Relaxed crystal structures

GaSi2 (P-3m1), relaxed in r2SCAN:
{"group": "P-3m1", "cell": {"a": 3.693, "c": 4.564}, "sites": [["Ga", "1a", 0, 0, 0], ["Si", "2d", "1/3", "2/3", 0.3832]]}

GaSi2 (P-3m1), relaxed in r2SCAN:
{"group": "P-3m1", "cell": {"a": 4.029, "c": 8.821}, "sites": [["Si", "2d", "1/3", "2/3", 0.0418], ["Si", "2d", "1/3", "2/3", 0.3122], ["Ga", "2d", "2/3", "1/3", 0.3698]]}

GaSi2 (Imm2), relaxed in r2SCAN:
{"group": "Imm2", "cell": {"a": 3.215, "b": 12.206, "c": 6.162}, "sites": [["Si", "2a", 0, 0, 0], ["Ga", "4d", 0, 0.3345, 0.0051], ["Si", "2b", 0, 0.5, 0.2174], ["Si", "4d", 0, 0.1635, 0.1994]]}

GaSiP (Imm2), no spin, relaxed in r2SCAN:
{"group": "Imm2", "cell": {"a": 3.849, "b": 11.533, "c": 5.463}, "sites": [["Si", "2a", 0, 0, 0], ["Ga", "4d", 0, 0.3346, -0.0112], ["Si", "2b", 0, 0.5, 0.2554], ["P", "4d", 0, 0.1637, 0.2326]]}

GaSi2 (Cmmm), relaxed in r2SCAN:
{"group": "Cmmm", "cell": {"a": 3.848, "b": 205.339, "c": 3.85}, "sites": [["Ga", "2a", 0, 0, 0], ["Ga", "2c", 0.5, 0, 0.5], ["Ga", "4i", 0.5, 0.0107, 0], ["Ga", "4j", 0, 0.013, 0.5], ["Ga", "4i", 0, 0.0234, 0], ["Ga", "4j", 0.5, 0.0237, 0.5], ["Ga", "4i", 0.5, 0.034, 0], ["Ga", "4j", 0, 0.0367, 0.5], ["Ga", "4i", 0, 0.0464, 0], ["Ga", "4j", 0.5, 0.0483, 0.5], ["Ga", "4i", 0.5, 0.0579, 0], ["Ga", "4j", 0, 0.0602, 0.5], ["Ga", "4i", 0, 0.0695, 0], ["Ga", "4j", 0.5, 0.0734, 0.5], ["Si", "4j", 0, 0.0809, 0.5], ["Si", "4i", 0, 0.0876, 0], ["Si", "4i", 0.5, 0.0942, 0], ["Si", "4j", 0.5, 0.1008, 0.5], ["Si", "4j", 0, 0.1075, 0.5], ["Si", "4i", 0, 0.1141, 0], ["Si", "4i", 0.5, 0.1207, 0], ["Si", "4j", 0.5, 0.1274, 0.5], ["Si", "4j", 0, 0.134, 0.5], ["Si", "4i", 0, 0.1406, 0], ["Si", "4i", 0.5, 0.1473, 0], ["Si", "4j", 0.5, 0.1539, 0.5], ["Si", "4j", 0, 0.1605, 0.5], ["Si", "4i", 0, 0.1671, 0], ["Si", "4i", 0.5, 0.1738, 0], ["Si", "4j", 0.5, 0.1804, 0.5], ["Si", "4j", 0, 0.187, 0.5], ["Si", "4i", 0, 0.1937, 0], ["Si", "4i", 0.5, 0.2003, 0], ["Si", "4j", 0.5, 0.2069, 0.5], ["Si", "4j", 0, 0.2135, 0.5], ["Si", "4i", 0, 0.2202, 0], ["Si", "4i", 0.5, 0.2268, 0], ["Si", "4j", 0.5, 0.2334, 0.5], ["Si", "4j", 0, 0.2401, 0.5], ["Si", "4i", 0, 0.2467, 0]]}

GaSi2 (Pmna), relaxed in r2SCAN:
{"group": "Pmna", "cell": {"a": 3.905, "b": 69.751, "c": 5.321}, "sites": [["Si", "4h", 0, 0.0139, 0.1256], ["Si", "4h", 0, 0.0416, 0.8744], ["Si", "4h", 0, 0.0693, 0.1256], ["Si", "4h", 0, 0.0971, 0.8744], ["Si", "4h", 0, 0.1248, 0.1256], ["Si", "4h", 0, 0.1525, 0.8744], ["Si", "4h", 0, 0.1802, 0.1256], ["Si", "4h", 0, 0.208, 0.8744], ["Si", "4h", 0, 0.2357, 0.1256], ["Si", "4h", 0, 0.2634, 0.8743], ["Si", "4h", 0, 0.2911, 0.1264], ["Si", "4h", 0, 0.3187, 0.875], ["Ga", "4h", 0, 0.35, 0.0799], ["Ga", "4h", 0, 0.3716, 0.5719], ["Ga", "4h", 0, 0.4056, 0.4251], ["Ga", "4h", 0, 0.4273, 0.9261], ["Ga", "4h", 0, 0.4613, 0.0733], ["Ga", "4h", 0, 0.483, 0.5741]]}

GaSi2 (P-1), relaxed in r2SCAN:
{"group": "P-1", "cell": {"a": 6.595, "b": 6.345, "c": 34.452, "alpha": 87.34, "beta": 92.74, "gamma": 90.13}, "sites": [["Si", "2i", 0.924, 0.9297, 0.0279], ["Si", "2i", 0.9241, 0.5563, 0.0279], ["Si", "2i", 0.5897, 0.4297, 0.0279], ["Si", "2i", 0.5899, 0.0563, 0.0279], ["Si", "2i", 0.1037, 0.0422, 0.0838], ["Si", "2i", 0.1036, 0.4156, 0.0838], ["Si", "2i", 0.438, 0.5422, 0.0838], ["Si", "2i", 0.4378, 0.9156, 0.0838], ["Si", "2i", 0.9517, 0.9015, 0.1397], ["Si", "2i", 0.9518, 0.5282, 0.1396], ["Si", "2i", 0.6174, 0.4015, 0.1396], ["Si", "2i", 0.6176, 0.0282, 0.1396], ["Si", "2i", 0.1316, 0.0144, 0.1955], ["Si", "2i", 0.1315, 0.3875, 0.1954], ["Si", "2i", 0.4654, 0.5142, 0.1954], ["Si", "2i", 0.4653, 0.8872, 0.1955], ["Si", "2i", 0.9786, 0.8733, 0.2513], ["Si", "2i", 0.9774, 0.5021, 0.2509], ["Si", "2i", 0.6471, 0.3717, 0.2508], ["Si", "2i", 0.646, 0.0003, 0.2512], ["Si", "2i", 0.1596, 0.9873, 0.3067], ["Si", "2i", 0.1595, 0.359, 0.3056], ["Si", "2i", 0.4921, 0.4872, 0.3055], ["Si", "2i", 0.4925, 0.8584, 0.3066], ["Ga", "2i", 0.6366, 0.9514, 0.3698], ["Ga", "2i", 0.1216, 0.4575, 0.3718], ["Ga", "2i", 0.0478, 0.8627, 0.3699], ["Ga", "2i", 0.5644, 0.3555, 0.3717], ["Ga", "2i", 0.9012, 0.1837, 0.4116], ["Ga", "2i", 0.396, 0.6856, 0.4109], ["Ga", "2i", 0.3089, 0.1085, 0.4109], ["Ga", "2i", 0.8042, 0.6097, 0.4116], ["Ga", "2i", 0.8244, 0.0857, 0.48], ["Ga", "2i", 0.3272, 0.5864, 0.4798], ["Ga", "2i", 0.9156, 0.6734, 0.48], ["Ga", "2i", 0.413, 0.174, 0.4797]]}

GaSi2 (C2/c), relaxed in r2SCAN:
{"group": "C2/c", "cell": {"a": 3.854, "b": 137.855, "c": 5.476, "beta": 90.4}, "sites": [["Ga", "4e", 0, 0.009, 0.25], ["Ga", "4e", 0, 0.991, 0.25], ["Ga", "8f", 0.4998, 0.0182, 0.0001], ["Ga", "8f", 0.499, 0.0362, -0.0004], ["Ga", "4e", 0, 0.0454, 0.25], ["Ga", "4e", 0, 0.9544, 0.25], ["Ga", "4e", 0, 0.0634, 0.25], ["Ga", "4e", 0, 0.9363, 0.25], ["Ga", "8f", 0.4438, 0.0739, 0.0103], ["Si", "8f", 0.2556, 0.0901, 0.875], ["Si", "8f", 0.2481, 0.1038, 0.1275], ["Si", "8f", 0.2507, 0.1176, 0.8743], ["Si", "8f", 0.2494, 0.1315, 0.1252], ["Si", "8f", 0.2506, 0.1455, 0.8748], ["Si", "8f", 0.2493, 0.1594, 0.1252], ["Si", "8f", 0.2506, 0.1734, 0.8748], ["Si", "8f", 0.2494, 0.1873, 0.1252], ["Si", "8f", 0.2506, 0.2012, 0.8748], ["Si", "8f", 0.2494, 0.2152, 0.1252], ["Si", "8f", 0.2506, 0.2291, 0.8748], ["Si", "8f", 0.2494, 0.243, 0.1252]]}

GaSi2 (C2/c), relaxed in r2SCAN:
{"group": "C2/c", "cell": {"a": 3.877, "b": 137.839, "c": 5.426, "beta": 89.91}, "sites": [["Ga", "8f", 0.0004, 0.009, 0], ["Ga", "4e", 0, 0.5183, 0.25], ["Ga", "4e", 0, 0.482, 0.25], ["Ga", "4e", 0, 0.5365, 0.25], ["Ga", "4e", 0, 0.4639, 0.25], ["Ga", "8f", 0.9806, 0.0459, 0.4986], ["Ga", "8f", 0.7519, 0.063, 0.576], ["Ga", "8f", 0.7502, 0.0739, 0.083], ["Si", "8f", 0.7496, 0.0896, 0.8736], ["Si", "8f", 0.7501, 0.1034, 0.1267], ["Si", "8f", 0.7499, 0.1174, 0.8743], ["Si", "8f", 0.7502, 0.1313, 0.1255], ["Si", "8f", 0.7499, 0.1453, 0.8745], ["Si", "8f", 0.7501, 0.1592, 0.1255], ["Si", "8f", 0.7499, 0.1732, 0.8745], ["Si", "8f", 0.7501, 0.1872, 0.1255], ["Si", "8f", 0.7499, 0.2011, 0.8745], ["Si", "8f", 0.7501, 0.2151, 0.1255], ["Si", "8f", 0.7499, 0.2291, 0.8745], ["Si", "8f", 0.7501, 0.243, 0.1255]]}

GaSi2 (R-3m), relaxed in r2SCAN:
{"group": "R-3m", "cell": {"a": 3.892, "c": 110.304}, "sites": [["Ga", "6c", 0, 0, 0.019], ["Ga", "6c", 0, 0, 0.0422], ["Ga", "6c", 0, 0, 0.302], ["Ga", "6c", 0, 0, 0.3267], ["Si", "6c", 0, 0, 0.064], ["Si", "6c", 0, 0, 0.1276], ["Si", "6c", 0, 0, 0.149], ["Si", "6c", 0, 0, 0.2127], ["Si", "6c", 0, 0, 0.2341], ["Si", "6c", 0, 0, 0.4042], ["Si", "6c", 0, 0, 0.4256], ["Si", "6c", 0, 0, 0.4893]]}
